Relaxed point defects in Ga2Ti2O7 (P21/c)

Each is one defect in a periodic cell, named by the atoms that it adds and removes. Nearby atoms may have rearranged, and its site needn't be the most stable one. Unless it was free, the lattice is the bulk crystal's, which may come from another functional.

Co in place of one Ti atom (CoGa16O56Ti15, atomic moments summing to 4.8 μB), relaxed in r2SCAN:
88
Lattice="-1.7323 0 10.7679 9.5487 0 5.4843 -0.8662 9.8133 5.384" pbc="T T T"
O -0.019 0.083 0.14
O 0.143 2.322 1.913
O 0.895 0.027 3.454
Ga 1.174 1.835 3.546
O -0.235 2.729 4.55
O 4.993 2.726 4.583
O 2.066 2.071 5.289
O 4.269 0.04 5.517
O 1.326 7.628 5.543
O 0.717 4.886 6.114
Ga 0.703 3.061 6.239
Ga 5.909 3.048 6.284
Ti 3.229 1.163 6.452
Ti 8.442 1.181 6.528
Ti -0.186 6.08 7.046
Ti 5.008 6.072 7.11
Ga 2.357 7.966 7.25
O 4.512 2.235 7.338
O -0.699 2.256 7.298
O 2.336 9.795 7.364
O 1.721 2.724 7.946
O 6.921 2.702 7.999
O -1.235 4.96 7.976
O 3.95 4.951 8.035
O 0.986 6.987 8.186
O 6.168 6.975 8.269
O 0.085 0.001 8.936
Ga 0.322 1.82 8.942
O 3.29 7.636 8.95
Ga 5.515 1.791 8.987
Ti 8.155 3.744 9.013
Ti 2.958 3.768 8.96
O 5.326 9.794 9.006
O -1.069 2.763 9.925
Ga 1.883 6.734 9.933
Ti -0.77 8.7 9.915
O 4.116 2.723 9.974
O 2.056 4.901 9.965
O 7.285 4.898 10.013
Ga 7.049 6.721 10.024
Ti 4.418 8.667 10.003
O 1.22 2.104 10.68
O 6.433 2.082 10.717
O 3.424 0.029 10.9
O 0.553 7.748 10.863
O 8.658 0.045 10.984
O 5.651 7.615 11.017
O -0.173 4.943 11.52
Ga -0.164 3.087 11.622
O 5.07 4.881 11.567
O 2.887 7.143 11.602
Ga 5.054 3.054 11.666
O 8.074 7.162 11.67
Ti 2.384 1.166 11.816
Ti 7.584 1.165 11.886
Co -1.11 6.047 12.503
Ti 4.16 6.077 12.494
Ga 1.452 7.965 12.623
O 3.655 2.234 12.72
Ga 6.676 7.963 12.733
O 1.469 9.797 12.785
O 6.657 9.79 12.817
O 0.845 2.738 13.322
O 6.072 2.701 13.374
O 3.108 4.944 13.408
O -2.114 4.967 13.413
O 0.069 6.999 13.55
O 5.305 6.982 13.67
Ti 2.11 3.764 14.327
O 2.38 7.632 14.334
Ga 4.671 1.804 14.371
Ti 7.317 3.764 14.365
O 7.608 7.632 14.428
O 4.44 9.781 14.377
O 1.209 4.896 15.326
Ga 0.971 6.717 15.302
Ti -1.665 8.69 15.342
O 6.416 4.876 15.382
Ga 6.225 6.7 15.415
Ti 3.55 8.638 15.375
O 5.56 2.073 16.117
O 4.817 7.61 16.387
O 4.19 4.875 16.963
O 2.014 7.147 16.962
O 7.232 7.121 17.083
Ga 5.826 7.953 18.109
O 5.794 9.785 18.175
O 6.698 7.678 19.832

Co in place of one Ti atom (CoGa16O56Ti15, charge +2, atomic moments summing to 0.9 μB), loosely relaxed in r2SCAN:
88
Lattice="-1.7323 0 10.7679 9.5487 0 5.4843 -0.8662 9.8133 5.384" pbc="T T T"
O 0.049 0.152 0.228
O 3.219 0 1.91
O 0.149 2.464 1.908
O 0.985 0.05 3.491
Ga 1.248 1.868 3.542
O -0.165 2.825 4.477
O 5.031 2.775 4.565
O 2.117 2.134 5.277
O 4.257 0.037 5.445
O 1.304 7.626 5.54
Ga 0.734 3.098 6.216
O 0.709 4.929 6.207
Ga 5.943 3.084 6.264
Ti 3.286 1.193 6.412
O 5.802 4.906 6.352
Ti 8.431 1.234 6.558
Ti -0.262 6.078 7.122
O -0.646 2.201 7.22
O 2.332 0.024 7.339
O 4.609 2.196 7.308
Ti 4.844 6.01 7.329
Ga 2.286 7.982 7.28
O 1.722 2.729 7.944
O 7.037 2.708 7.957
O 3.808 4.865 8.263
O 6.067 7.044 8.318
O 0.879 7.061 8.265
Ti 8.381 3.794 8.765
Ga 0.319 1.771 8.878
Ga 5.569 1.813 8.965
O 3.24 7.595 8.955
O 5.339 9.798 8.977
Ti 2.812 3.669 9.151
O 7.48 4.965 9.726
O -1.017 2.762 9.904
Ti -0.756 8.688 9.861
O 4.091 2.629 10
Ga 1.828 6.718 9.964
Ga 7.025 6.732 10.027
Ti 4.417 8.663 9.95
O 1.89 4.881 10.135
O 1.322 2.128 10.596
O 6.437 2.085 10.701
O 0.367 7.573 11
O 5.603 7.602 11.031
O -0.155 4.985 11.378
O 5.126 4.885 11.45
Ga -0.094 3.052 11.572
O 2.849 7.171 11.595
Ga 5.076 3.052 11.656
O 8.027 7.138 11.678
Ti 2.468 1.139 11.756
Ti 7.609 1.151 11.823
Co -0.9 6.209 12.255
Ti 4.196 6.082 12.389
O 3.654 2.246 12.712
Ga 1.502 8.022 12.653
Ga 6.637 7.988 12.716
O 6.703 0.005 12.798
O 6.655 9.809 12.804
O 0.875 2.759 13.254
O 3.164 4.96 13.337
O -1.815 5.184 13.293
O 6.054 2.756 13.387
O 8.213 4.937 13.49
O 0.074 6.932 13.474
O 5.261 6.985 13.649
Ti 2.162 3.776 14.259
O -0.777 9.767 14.319
O 4.435 9.791 14.321
Ga 4.673 1.806 14.358
Ti 7.259 3.76 14.45
O 7.589 7.62 14.41
O 2.271 7.662 14.399
O 1.194 4.881 15.232
Ti 3.622 8.628 15.335
Ga 0.973 6.676 15.418
Ga 6.203 6.69 15.354
Ti -1.702 8.714 15.384
O 6.392 4.885 15.514
O 5.61 2.111 16.087
O 7.754 9.808 16.261
O 4.959 7.68 16.374
O 2.705 9.753 16.373
O 1.937 7.042 17.072
O 7.307 7.12 17.148
Ga 5.742 7.99 18.163
O 6.645 7.733 19.851

In in place of one Ti atom (Ga16InO56Ti15, charge -1), loosely relaxed in r2SCAN:
88
Lattice="-1.7323 0 10.7679 9.5487 0 5.4843 -0.8662 9.8133 5.384" pbc="T T T"
O 0.32 2.085 1.79
Ga 1.213 1.762 3.497
O -0.129 2.762 4.453
O 4.973 2.628 4.639
O 2.849 4.889 4.592
O 2.16 2.087 5.238
O 1.263 7.656 5.652
Ga 0.754 3.07 6.154
O 0.687 4.903 6.164
Ti 8.574 1.118 6.334
Ga 5.966 3.054 6.285
Ti 3.302 1.163 6.41
Ti 5.053 6.099 7.047
Ti -0.258 6.081 7.077
O -0.64 2.271 7.235
O 7.621 0.004 7.315
O 4.486 2.277 7.347
Ga 2.256 7.944 7.384
O 2.362 9.776 7.41
O 1.768 2.72 7.874
O 6.877 2.693 7.985
O 4.13 4.961 8.062
O 0.858 6.961 8.305
O 6.12 7.057 8.278
O 0.16 0.037 8.824
Ga 0.361 1.859 8.895
Ti 3.065 3.731 8.85
O 5.29 9.809 8.917
Ga 5.537 1.797 8.993
Ti 8.078 3.747 9.038
O 0.139 9.75 8.986
O 3.147 7.629 9.074
O 2.142 4.84 9.825
O -1.051 2.75 9.891
Ti 4.429 8.655 9.935
O 4.137 2.704 9.97
Ga 7.05 6.723 9.999
Ti -0.858 8.677 9.963
O 7.231 4.914 10.076
Ga 1.739 6.618 10.06
O 1.246 2.04 10.648
O 6.462 2.167 10.71
O 3.392 0.019 10.871
O 8.588 0.157 10.877
O 0.37 7.648 11.013
O 5.642 7.65 10.979
O 3.528 9.794 10.987
O 0.174 4.869 11.531
Ga -0.07 3.105 11.589
O 4.934 4.923 11.601
Ga 5.049 3.101 11.652
O 2.699 7.012 11.721
O 8.017 7.127 11.664
Ti 2.38 1.153 11.84
Ti 7.589 1.234 11.882
In -1.122 6.103 12.416
Ti 4.035 6.047 12.613
O 3.691 2.213 12.691
Ga 1.378 7.989 12.744
Ga 6.634 7.989 12.685
O 6.66 0.044 12.808
O 1.531 9.808 12.754
O 0.932 2.664 13.338
O 6.065 2.775 13.373
O 8.223 4.941 13.447
O 3.174 4.854 13.622
O 5.241 7.047 13.67
O -0.03 7.222 13.804
Ga 4.673 1.813 14.349
Ti 2.053 3.706 14.444
Ti 7.275 3.791 14.443
O 2.39 7.584 14.388
O 7.561 7.671 14.372
O 4.51 9.791 14.366
Ti -1.533 8.614 15.154
Ti 3.542 8.675 15.338
Ga 0.941 6.721 15.423
Ga 6.148 6.777 15.396
O 6.463 4.968 15.47
O 5.636 2.138 16.048
O 4.66 7.594 16.411
O 4.152 4.872 16.845
O 7.113 7.383 16.961
O 1.905 7.103 17.072
Ga 5.757 8.036 18.109
O 7.104 4.741 18.623
O 6.742 7.58 19.739
O 6.911 9.759 21.517

In in place of one Ti atom (Ga16InO56Ti15, charge +1), loosely relaxed in r2SCAN:
88
Lattice="-1.7323 0 10.7679 9.5487 0 5.4843 -0.8662 9.8133 5.384" pbc="T T T"
O 0.315 1.76 1.861
O 3.13 0.053 1.953
Ga 1.286 1.641 3.58
O -0.083 2.739 4.424
O 4.996 2.761 4.65
O 2.179 2.105 5.324
O 1.332 7.718 5.551
Ga 0.758 3.061 6.188
Ti 8.561 1.01 6.254
Ga 5.996 3.093 6.319
O 0.575 4.879 6.255
Ti 3.443 1.148 6.355
O 3.615 7.035 6.372
O 5.571 4.864 6.605
O -0.636 2.188 7.194
O 4.617 2.206 7.332
Ti -0.344 5.987 7.25
Ga 2.202 8.03 7.274
O 2.526 0.044 7.368
Ti 4.662 6.034 7.529
O 7.023 2.674 7.972
O 1.641 2.844 8.031
O 0.916 6.99 8.26
O 6.009 7.132 8.311
O 3.491 5.002 8.569
Ti 8.44 3.672 8.69
O 0.247 0.067 8.872
Ga 0.213 1.88 8.931
O 5.397 0.038 9.007
Ga 5.554 1.866 8.994
O 3.243 7.678 8.954
O 0.287 9.645 9.177
Ti 2.619 3.646 9.352
O 7.611 4.957 9.529
Ti 4.585 8.667 9.835
Ga 7.144 6.695 9.913
O 4.005 2.645 10.001
O -1.157 2.688 10.038
Ga 1.805 6.921 9.984
Ti -0.923 8.646 9.988
O 1.48 5.011 10.288
O 8.426 0.184 10.617
O 1.291 2.277 10.634
O 6.371 2.227 10.728
O 3.607 9.792 10.839
O 5.718 7.601 10.903
O 0.363 7.639 11.063
O 0.531 4.827 11.392
O 4.917 4.925 11.454
O 8.013 6.924 11.645
Ga 4.996 3.108 11.684
O 2.783 7.14 11.651
Ti 2.369 1.199 11.788
Ti 7.571 1.23 11.78
Ga -0.26 3.066 11.754
In -0.967 6.213 12.301
Ti 4.064 6.071 12.512
Ga 6.667 7.914 12.603
O 6.695 9.739 12.584
O 3.606 2.262 12.724
O -1.609 4.32 12.698
O 6.757 0.026 12.763
Ga 1.483 8.052 12.773
O 0.841 2.706 13.366
O 5.985 2.864 13.404
O 3.092 4.915 13.472
O 5.292 6.99 13.59
O 8.212 4.842 13.731
O 0.055 7.228 13.756
O 4.565 0.062 14.264
O 7.645 7.594 14.282
Ga 4.63 1.879 14.375
Ti 2.048 3.759 14.393
O 2.448 7.603 14.41
Ti 7.097 3.759 14.638
Ti -1.5 8.58 15.052
O 1.099 4.906 15.322
Ga 6.161 6.799 15.326
Ga 1.016 6.736 15.409
Ti 3.59 8.729 15.356
O 6.236 4.98 15.592
O 5.67 2.228 16.046
O 4.783 7.685 16.342
O 2.529 9.811 16.325
O 7.197 7.396 16.877
Ga 5.718 8.013 18.029
O 6.79 7.511 19.587
O 6.838 9.615 21.404

In in place of one Ti atom (Ga16InO56Ti15, charge +3), relaxed in r2SCAN:
88
Lattice="-1.7323 0 10.7679 9.5487 0 5.4843 -0.8662 9.8133 5.384" pbc="T T T"
O 0.357 1.742 1.857
O 3.056 0.071 2.137
Ga 1.309 1.648 3.557
O -0.021 2.745 4.464
O 2.679 5.007 4.545
O 5.082 0.335 4.748
O 4.996 2.904 4.711
O 2.349 2.227 5.231
O 1.341 7.836 5.535
Ti 3.795 1.204 5.94
Ti 8.601 1.015 6.246
Ga 0.831 3.067 6.186
Ga 6.105 3.197 6.335
O 0.546 4.879 6.347
O 3.578 7.055 6.387
O 5.585 4.921 6.689
O 4.742 2.12 7.221
O -0.695 2.284 7.203
Ti -0.349 5.987 7.345
Ga 2.172 8.063 7.271
Ti 4.573 6.03 7.561
O 7.059 2.717 8.008
O 1.646 2.8 8.011
O 0.937 7.044 8.292
O 5.926 7.204 8.35
O 3.407 4.978 8.546
O 0.286 0.105 8.711
Ti 8.475 3.694 8.758
Ga 0.215 1.907 8.936
Ga 5.583 1.865 8.958
O 3.318 7.661 9.009
O 5.394 0.054 9.097
Ti 2.603 3.595 9.353
O -0.047 9.773 9.404
O 7.627 4.985 9.585
Ti 4.855 8.507 9.552
O -1.142 2.721 10.047
O 4.066 2.657 9.954
Ga 7.238 6.698 10.039
Ga 1.782 6.902 10.005
O 1.423 4.982 10.235
Ti -1.123 8.682 10.224
O 1.317 2.25 10.64
O 6.413 2.208 10.761
O 5.733 7.636 10.895
O 3.318 0 11.069
O 0.295 7.63 11.059
O 0.611 4.79 11.43
O 4.874 4.878 11.528
Ga 4.96 3.065 11.68
O 2.731 7.074 11.655
Ga -0.252 3.074 11.754
O 8 6.962 11.768
Ti 2.289 1.209 11.913
Ti 7.371 1.376 12.089
O 2.066 9.768 12.183
In -0.875 6.17 12.321
Ti 3.997 6.031 12.56
O 6.716 9.76 12.565
O -1.597 4.301 12.735
Ga 6.635 7.95 12.703
Ga 1.493 8.124 12.729
O 3.65 2.181 12.788
O 0.888 2.696 13.338
O 6.087 2.662 13.378
O 3.007 4.919 13.549
O 5.246 6.982 13.583
O 0.037 7.34 13.738
O 8.14 4.922 13.844
O 5.221 0.056 14.016
O 2.412 7.738 14.404
O 7.516 7.69 14.427
Ga 4.545 1.827 14.481
Ti 1.937 3.812 14.493
Ti 7.057 3.721 14.645
Ti -1.449 8.639 14.977
Ga 6.07 6.71 15.334
Ga 1.003 6.833 15.392
Ti 3.555 8.781 15.44
O 6.027 4.874 15.525
O 5.686 2.232 16.039
O 4.739 7.655 16.36
O 7.262 9.811 16.642
O 7.117 7.176 16.941
Ga 5.702 7.845 18.017
O 5.344 9.73 18.343
O 6.742 7.565 19.628
O 6.9 9.693 21.326

In in place of one Ti atom (Ga16InO56Ti15, atomic moments summing to 0.9 μB), loosely relaxed in r2SCAN:
88
Lattice="-1.7323 0 10.7679 9.5487 0 5.4843 -0.8662 9.8133 5.384" pbc="T T T"
O 0.327 1.899 1.835
Ga 1.222 1.692 3.589
O -0.146 2.737 4.461
O 4.987 2.744 4.629
O 2.114 2.082 5.332
O 4.381 0.002 5.492
O 1.307 7.664 5.577
O 0.651 4.902 6.149
Ga 0.717 3.072 6.191
Ti 8.555 1.057 6.302
Ga 5.963 3.056 6.314
Ti 3.341 1.156 6.395
O 5.78 4.884 6.353
Ti -0.263 6.054 7.114
O -0.683 2.248 7.239
O 4.524 2.246 7.331
Ti 4.863 6.045 7.292
Ga 2.258 7.97 7.288
O 2.438 0.02 7.392
O 2.309 9.794 7.359
O 6.913 2.681 8.003
O 1.658 2.82 7.984
O 0.929 6.972 8.241
O 3.793 4.95 8.271
O 6.073 7.109 8.269
O 0.169 0.038 8.829
Ga 0.277 1.853 8.914
Ti 8.215 3.733 8.887
O 5.348 0.023 8.968
Ga 5.492 1.853 8.999
O 3.228 7.636 8.984
Ti 2.783 3.757 9.14
O 0.196 9.686 9.128
O 7.342 4.935 9.842
Ga 7.087 6.732 9.942
Ti 4.49 8.679 9.887
O 4.027 2.693 10.005
O -1.082 2.763 9.975
Ga 1.809 6.8 9.996
Ti -0.911 8.644 10.022
O 1.793 4.941 10.115
O 1.272 2.086 10.639
O 6.369 2.181 10.736
O 8.466 0.165 10.765
O 3.446 0.007 10.949
O 5.69 7.657 10.933
O 0.366 7.578 11.037
O 4.963 4.946 11.477
O 8.045 7.063 11.626
Ga -0.117 2.944 11.681
Ga 5.004 3.127 11.674
O 2.793 7.149 11.661
Ti 2.394 1.157 11.835
Ti 7.544 1.234 11.848
O 0.416 4.724 11.825
In -1.034 6.152 12.359
Ti 4.094 6.094 12.511
Ga 6.68 7.957 12.637
O 3.624 2.287 12.729
Ga 1.443 8.017 12.745
O 6.735 9.78 12.673
O 6.696 0.029 12.816
O 0.897 2.591 13.391
O 6.021 2.826 13.392
O 3.187 4.93 13.509
O 8.249 4.913 13.54
O 5.304 7.023 13.608
O 0.018 7.219 13.755
O 4.461 0.049 14.276
Ti 2.093 3.741 14.33
O 7.632 7.631 14.32
Ga 4.651 1.867 14.373
O 2.426 7.601 14.388
Ti 7.227 3.792 14.492
Ti -1.529 8.58 15.099
O 1.134 4.882 15.266
Ga 6.18 6.798 15.345
Ti 3.575 8.698 15.341
Ga 0.989 6.71 15.374
O 6.403 4.98 15.501
O 5.628 2.162 16.068
O 4.767 7.657 16.348
O 7.202 7.386 16.912
O 1.918 7.059 17.062
Ga 5.757 8.018 18.039
O 7.448 4.549 18.422
O 6.776 7.522 19.644
O 6.866 9.691 21.457

In in place of one Ti atom (Ga16InO56Ti15, charge +2, atomic moments summing to 0.9 μB), loosely relaxed in r2SCAN:
88
Lattice="-1.7323 0 10.7679 9.5487 0 5.4843 -0.8662 9.8133 5.384" pbc="T T T"
O 0.109 1.87 2.001
Ga 1.273 1.597 3.666
O -0.155 2.63 4.521
O 2.719 4.926 4.622
O 4.943 2.603 4.659
O 2.206 2.1 5.346
O 1.251 7.772 5.637
Ti 8.48 1.013 6.303
Ti 3.55 1.107 6.312
Ga 0.863 3.12 6.281
Ga 5.972 3.089 6.266
O 0.563 4.926 6.288
O 5.606 4.882 6.374
O 3.506 6.994 6.462
O -0.54 2.171 7.177
O 4.635 2.201 7.335
Ti -0.42 5.986 7.284
O 2.716 0.022 7.389
Ti 4.693 5.957 7.423
Ga 2.107 8.057 7.385
O 7.009 2.719 7.942
O 1.664 2.942 8.084
O 0.757 7.048 8.374
O 5.897 7.093 8.41
O 3.812 4.848 8.525
Ti 8.564 3.459 8.571
O 0.411 9.617 8.815
O 5.502 0.045 8.958
O 0.416 0.179 9.013
Ga 5.502 1.877 9.032
Ga 0.249 1.996 8.97
O 3.167 7.621 9.019
O 8.047 5.149 9.18
Ti 2.691 3.735 9.411
Ti -0.629 8.481 9.722
Ti 4.589 8.518 9.802
Ga 7.143 6.658 9.919
O 4.001 2.55 10.13
O -1.123 2.767 10.093
Ga 1.865 6.757 10.107
O 1.707 4.948 10.307
O -1.633 9.768 10.496
O 1.286 2.3 10.734
O 6.506 2.283 10.66
O 3.759 9.773 10.747
O -0.845 6.299 10.756
O 5.657 7.504 10.931
O 0.65 7.933 11.032
Ti 7.873 1.24 11.515
Ti 2.563 1.133 11.616
O 4.955 4.876 11.614
O 7.935 6.875 11.627
Ga 5.103 3.039 11.735
Ga -0.245 2.974 11.8
O 2.83 7.056 11.782
O 6.606 9.686 12.517
O 1.636 0.037 12.625
O 6.96 0.247 12.616
Ga 6.54 7.866 12.63
O 3.699 2.084 12.722
O -1.433 4.274 12.654
Ti 3.996 5.951 12.667
Ga 1.449 8.034 12.811
In -1.674 6.202 13.256
O 0.75 2.716 13.433
O 5.962 2.833 13.469
O 2.986 4.749 13.546
O 8.116 4.783 13.654
O 5.102 7.083 13.742
O -0.058 7.317 13.857
O 7.545 7.555 14.227
Ga 4.629 1.747 14.361
Ti 1.931 3.698 14.539
O 2.398 7.557 14.453
Ti 7.051 3.748 14.67
Ti -1.432 8.736 15.108
Ti 3.769 8.624 15.243
Ga 6.157 6.795 15.366
Ga 0.984 6.775 15.499
O 6.133 4.974 15.556
O 5.645 2.182 16.026
O 2.784 9.658 16.293
O 4.994 7.815 16.52
O 7.602 6.961 16.773
Ga 5.162 8.555 18.369
O 3.931 9.664 19.53
O 6.642 7.792 19.578
O 6.908 9.741 21.467

N in place of one O atom (Ga16NO55Ti16, charge -1), loosely relaxed in r2SCAN:
88
Lattice="-1.7323 0 10.7679 9.5487 0 5.4843 -0.8662 9.8133 5.384" pbc="T T T"
O 0.256 2.138 1.812
O 3.345 0.022 1.942
Ga 1.154 1.81 3.526
O 5.018 2.646 4.607
O -0.225 2.69 4.55
O 2.909 4.873 4.812
O 2.136 2.105 5.27
O -0.837 0.047 5.396
O 1.268 7.668 5.66
O 0.592 4.898 6.141
Ga 0.753 3.076 6.22
Ti 8.654 1.073 6.271
Ga 5.997 3.043 6.271
Ti 3.343 1.12 6.358
Ti -0.266 6.089 7.121
Ti 4.924 6.062 7.137
O -0.658 2.241 7.264
O 4.558 2.192 7.289
Ga 2.281 8.007 7.298
O 1.713 2.787 7.949
O 6.881 2.793 8.017
O -1.248 4.937 8.103
O 3.907 4.931 8.095
O 9.033 4.871 8.183
O 0.893 7.042 8.264
O 6.07 7.038 8.28
O 5.464 0.003 8.928
O 0.286 0.062 8.861
Ga 0.328 1.875 8.947
O 0.205 9.796 8.855
Ga 5.515 1.831 8.972
Ti 2.903 3.779 9.029
O 3.233 7.621 8.968
Ti 8.045 3.749 9.143
Ti -0.729 8.671 9.842
Ti 4.505 8.661 9.856
O -1.072 2.731 9.958
O 4.134 2.734 9.982
O 1.973 4.915 9.993
Ga 1.839 6.746 9.991
Ga 7.048 6.74 10.023
O 7.115 4.909 10.101
O 1.291 2.185 10.674
O 6.494 2.183 10.692
O 3.514 9.804 10.809
O 0.453 7.707 10.916
O 5.672 7.707 10.971
Ga -0.097 3.124 11.65
Ti 2.503 1.148 11.69
Ga 5.098 3.134 11.658
O -0.222 4.944 11.66
O 4.881 4.952 11.698
O 2.756 7.077 11.683
O 7.976 7.064 11.719
Ti 7.673 1.189 11.792
O 3.749 2.159 12.641
Ti -1.191 6.091 12.621
O 6.752 0.018 12.729
Ti 3.948 6.077 12.694
Ga 1.322 7.943 12.729
Ga 6.608 7.991 12.711
O 1.631 9.766 12.733
O 6.829 9.81 12.677
O 0.807 2.802 13.398
O 6.073 2.799 13.373
O 2.979 4.835 13.563
O 5.22 7.074 13.703
N -0.086 7.14 13.772
Ga 4.692 1.821 14.335
O 2.5 7.495 14.315
O 7.571 7.644 14.394
Ti 1.993 3.713 14.54
Ti 7.263 3.779 14.474
Ti -1.426 8.552 15.059
Ti 3.645 8.63 15.224
O 6.336 4.924 15.436
Ga 0.957 6.697 15.356
Ga 6.207 6.752 15.424
O -2.529 9.714 16.01
O 5.661 2.119 16.053
O 2.551 9.792 16.068
O 4.778 7.663 16.388
O 4.096 4.876 16.963
O 1.941 7.138 17.015
O 7.152 7.146 17.086
Ga 5.743 7.998 18.103
O 3.691 9.807 19.648
O 6.687 7.593 19.758

N in place of one O atom (Ga16NO55Ti16, charge +1), loosely relaxed in r2SCAN:
88
Lattice="-1.7323 0 10.7679 9.5487 0 5.4843 -0.8662 9.8133 5.384" pbc="T T T"
O 0.161 2.284 1.9
N 1.61 0.012 3.215
Ga 1.189 1.847 3.562
O 2.772 4.884 4.547
O 4.934 2.658 4.626
O -0.196 2.751 4.562
O -0.479 0.1 4.94
O 2.166 2.198 5.271
O 9.498 0.058 5.605
O 1.346 7.68 5.55
Ti 3.375 1.132 6.271
Ga 5.937 3.036 6.295
Ga 0.807 3.124 6.26
O 0.67 4.952 6.284
Ti 8.438 1.181 6.522
O 2.427 0.021 7.241
O -0.574 2.111 7.157
Ti 4.99 6.042 7.151
Ti -0.358 6.052 7.2
O 4.581 2.118 7.312
Ga 2.281 7.872 7.254
O 1.798 9.723 7.63
O 6.943 2.708 7.987
O 1.696 2.79 8.018
O 3.952 4.905 8.077
O 0.849 7.066 8.301
O 6.117 7.076 8.271
Ga 0.299 1.814 8.899
O 3.275 7.596 8.91
Ga 5.538 1.795 9
Ti 2.957 3.753 9.037
Ti 8.116 3.769 9.055
O 5.104 0.039 9.318
Ti -0.404 8.58 9.538
Ti 4.564 8.635 9.807
O -1.081 2.735 9.877
O 4.165 2.713 9.994
O 2.056 4.889 10.035
O 7.197 4.927 10.004
Ga 1.945 6.706 10.012
Ga 7.102 6.752 9.97
O 1.195 2.066 10.722
O 6.569 2.179 10.659
O 3.538 9.782 10.727
O 0.541 7.681 10.891
O 5.738 7.706 10.944
Ti 7.925 1.125 11.469
O -0.217 4.921 11.538
Ga -0.213 3.104 11.58
O 4.972 4.882 11.617
O 8.104 7.151 11.628
Ga 5.102 3.042 11.659
O 2.867 7.101 11.691
Ti 2.138 1.24 12.065
Ti -1.149 6.093 12.476
Ti 4.116 6.048 12.609
O 3.57 2.235 12.683
Ga 1.458 8.007 12.656
Ga 6.686 7.982 12.678
O 6.662 9.812 12.871
O 0.913 2.684 13.279
O 5.934 2.771 13.404
O 8.095 4.821 13.385
O -2.152 4.96 13.444
O 3.111 4.944 13.611
O 0.059 7.043 13.562
O 5.337 7.034 13.644
O 7.735 7.528 14.298
O -0.711 9.806 14.34
Ga 4.605 1.817 14.358
Ti 2.041 3.754 14.411
O 2.33 7.708 14.412
Ti 7.161 3.739 14.461
Ga 0.931 6.713 15.302
Ti -1.65 8.699 15.322
Ga 6.22 6.777 15.365
O 6.357 4.936 15.455
Ti 3.34 8.676 15.626
O 5.575 2.09 16.087
O 4.717 7.612 16.393
O 2.133 9.679 16.683
O 4.142 4.856 16.979
O 1.965 7.061 16.993
O 7.154 7.128 17.028
O 6.132 9.79 17.794
Ga 5.784 8.01 18.046
O 3.699 9.804 19.556
O 6.719 7.712 19.747

N in place of one O atom (Ga16NO55Ti16, charge +3), loosely relaxed in r2SCAN:
88
Lattice="-1.7323 0 10.7679 9.5487 0 5.4843 -0.8662 9.8133 5.384" pbc="T T T"
O 0.14 0.51 0.468
O 3.103 0.146 1.945
Ga 1.485 1.689 3.073
O 0.7 0.039 3.191
O 0.143 2.708 4.182
O 2.721 4.921 4.604
O 2.427 2.091 4.922
O 1.254 7.787 5.571
Ga 0.971 3.072 5.899
Ga 5.894 3.202 6.064
O 0.432 4.81 6.205
Ti 3.398 1.269 6.354
Ti 8.049 1.242 6.72
O -0.203 2.003 7.048
O 4.815 2.182 7.22
Ti 4.913 6.206 7.205
Ga 2.175 8.052 7.331
O 2.277 0.185 7.438
Ti -0.419 5.783 7.391
O 2.179 2.77 7.553
O 7.244 2.496 8.015
O 3.917 5.056 8.209
O 0.813 6.941 8.264
Ga 1.042 1.376 8.378
O 6.03 7.09 8.443
O -1.091 4.493 8.534
O -0.039 0.013 8.979
Ga 5.686 1.793 8.992
Ti 3.041 3.722 8.965
O 3.109 7.69 9.009
Ti 8.271 3.746 9.06
O 5.329 9.777 9.101
Ti -0.82 8.703 9.762
O 4.338 2.786 9.885
O 1.936 4.765 10.047
O 7.264 4.849 9.989
Ga 1.73 6.695 10.011
Ti 4.411 8.577 10.013
O 1.538 2.164 10.178
Ga 6.962 6.639 10.184
O 6.649 2.171 10.741
O -1.111 2.743 10.815
O 0.477 7.949 10.882
O 3.393 9.719 11.021
Ga 0.629 3.669 11.075
O 5.486 7.455 11.117
O -0.19 5.305 11.29
Ti 2.41 1.202 11.667
Ga 5.238 3.085 11.662
O 4.988 4.883 11.73
O 2.696 7.057 11.667
N -1.278 1.774 11.839
Ti 7.763 1.156 11.89
O 7.861 6.817 11.944
O 3.819 2.098 12.533
Ti -1.169 6.145 12.498
O 6.453 9.552 12.535
Ti 4.006 6.065 12.598
Ga 1.373 8.085 12.657
O 6.763 0.097 12.898
O 0.966 2.915 12.912
Ga 6.488 7.758 12.87
O -2.093 4.783 13.233
O 6.15 2.761 13.493
O 2.914 4.921 13.47
O -0.014 7.094 13.604
O 5.049 7.009 13.876
Ga 4.664 1.765 14.241
O 2.299 7.679 14.341
Ti 1.928 3.775 14.392
O 7.468 7.508 14.538
O 4.54 9.809 14.451
Ti 7.143 3.602 14.882
O 3.296 2.755 15.211
Ti 3.565 8.632 15.325
Ga 0.894 6.786 15.356
O 6.225 4.917 15.533
Ti -1.734 8.853 15.516
Ga 6.047 6.752 15.625
O 5.631 2.206 16.046
O 2.427 9.774 16.173
O 7.654 9.784 16.185
O 4.626 7.673 16.573
O 4.083 4.973 17.07
O 1.832 7.142 17.067
O 7.007 7.184 17.285
Ga 5.678 8.1 18.333
O 6.538 7.832 20.136
